Relaxed surfaces of LuZrCdTl5 (Pmmm)

Miller indices refer to the conventional cell with roughly a = 4.5 Å, b = 6.6 Å, c = 6.6 Å. A slab's termination, or an adsorbate's site, needn't be the most stable one. Unless it was free, the lattice is the bulk crystal's, which may come from another functional.

A (120) slab (4 Cd, 4 Lu, 20 Tl and 4 Zr atoms), relaxed in r2SCAN:
32
Lattice="6.5889 0 0 0 11.1015 0 0 0 23.292" pbc="T T F"
Tl 3.294 7.092 7.235
Tl 1.634 10.006 7.292
Tl 4.955 10.006 7.292
Tl 1.674 4.267 7.471
Tl 4.915 4.267 7.471
Cd 0 1.597 7.602
Lu 0 7.127 7.716
Zr 3.294 1.536 7.973
Tl 1.67 7.851 10.215
Tl 4.919 7.851 10.215
Tl 3.294 10.654 10.197
Tl 1.625 2.508 10.296
Tl 4.964 2.508 10.296
Cd 0 5.177 10.26
Lu 0 10.731 10.384
Zr 3.294 5.147 10.595
Zr 3.294 8.843 12.697
Lu 0 3.258 12.908
Tl 1.625 0.38 12.996
Tl 4.964 0.38 12.996
Cd 0 8.812 13.032
Tl 3.294 3.336 13.095
Tl 1.67 6.139 13.077
Tl 4.919 6.139 13.077
Zr 3.294 1.352 15.319
Lu 0 6.863 15.576
Cd 0 1.292 15.69
Tl 1.674 9.723 15.821
Tl 4.915 9.723 15.821
Tl 1.634 3.984 16
Tl 4.955 3.984 16
Tl 3.294 6.898 16.057

A (102) slab (4 Cd, 4 Lu, 20 Tl and 4 Zr atoms), relaxed in r2SCAN:
32
Lattice="6.6074 0 0 0 11.0905 0 0 0 23.216" pbc="T T F"
Tl 0 1.938 7.293
Tl 1.734 10.248 7.28
Tl 4.874 10.248 7.28
Tl 1.719 4.73 7.368
Tl 4.889 4.73 7.368
Cd 3.304 7.544 7.578
Zr 3.304 1.95 7.82
Lu 0 7.495 7.772
Tl 0 9.506 10.134
Tl 1.683 1.162 10.218
Tl 4.924 1.162 10.218
Cd 3.304 3.935 10.206
Tl 1.71 6.663 10.241
Tl 4.897 6.663 10.241
Lu 0 3.934 10.439
Zr 3.304 9.486 10.46
Lu 0 0.307 12.777
Zr 3.304 5.845 12.756
Cd 3.304 0.306 13.01
Tl 1.683 3.079 12.998
Tl 4.924 3.079 12.998
Tl 1.71 8.668 12.975
Tl 4.897 8.668 12.975
Tl 0 5.826 13.082
Zr 3.304 2.291 15.395
Lu 0 7.836 15.444
Cd 3.304 7.788 15.638
Tl 1.719 10.602 15.848
Tl 4.889 10.602 15.848
Tl 0 2.303 15.923
Tl 1.734 5.083 15.936
Tl 4.874 5.083 15.936

A (010) slab (4 Cd, 4 Lu, 20 Tl and 4 Zr atoms), relaxed in r2SCAN:
32
Lattice="6.5889 0 0 0 8.9211 0 0 0 28.4548" pbc="T T F"
Tl 3.294 0 7.637
Lu 0 0 8.032
Tl 1.712 2.401 9.167
Tl 4.877 2.401 9.167
Tl 1.712 6.52 9.167
Tl 4.877 6.52 9.167
Cd 0 4.461 10.785
Cd 0 0 11.004
Zr 3.294 4.461 11.034
Zr 3.294 0 11.277
Tl 1.601 2.222 12.479
Tl 4.988 2.222 12.479
Tl 1.601 6.7 12.479
Tl 4.988 6.7 12.479
Tl 3.294 4.461 14.149
Lu 0 4.461 14.15
Lu 0 0 14.304
Tl 3.294 0 14.306
Tl 1.601 2.239 15.976
Tl 4.988 2.239 15.976
Tl 1.601 6.682 15.976
Tl 4.988 6.682 15.976
Zr 3.294 4.461 17.178
Zr 3.294 0 17.421
Cd 0 4.461 17.451
Cd 0 0 17.67
Tl 1.712 2.06 19.288
Tl 4.877 2.06 19.288
Tl 1.712 6.861 19.288
Tl 4.877 6.861 19.288
Lu 0 4.461 20.423
Tl 3.294 4.461 20.818

A (011) slab (3 Cd, 3 Lu, 15 Tl and 3 Zr atoms), relaxed in r2SCAN with the first 8 atoms held:
24
Lattice="4.4606 0 0 0 9.3312 0 0 0 26.9809" pbc="T T F"
Tl 2.23 0.083 12.34
Cd 0 2.365 12.313
Tl 2.23 4.648 12.286
Tl 0 7.031 12.313
Zr 0 0.039 14.645
Tl 2.23 2.345 14.596
Lu 0 4.705 14.645
Tl 2.23 7.065 14.695
Tl 0 2.393 7.263
Tl 2.23 9.203 7.287
Tl 2.23 4.809 7.402
Cd 0 6.966 7.737
Tl 2.23 2.437 9.782
Tl 2.23 7.012 9.854
Lu 0 0.045 10.062
Zr 0 4.74 10.227
Tl 0 2.314 16.978
Tl 2.23 4.768 16.971
Cd 0 7.032 17.039
Tl 2.23 9.27 16.994
Zr 0 4.588 18.964
Lu 0 0.048 19.183
Tl 2.23 2.421 19.644
Tl 2.23 6.885 19.556
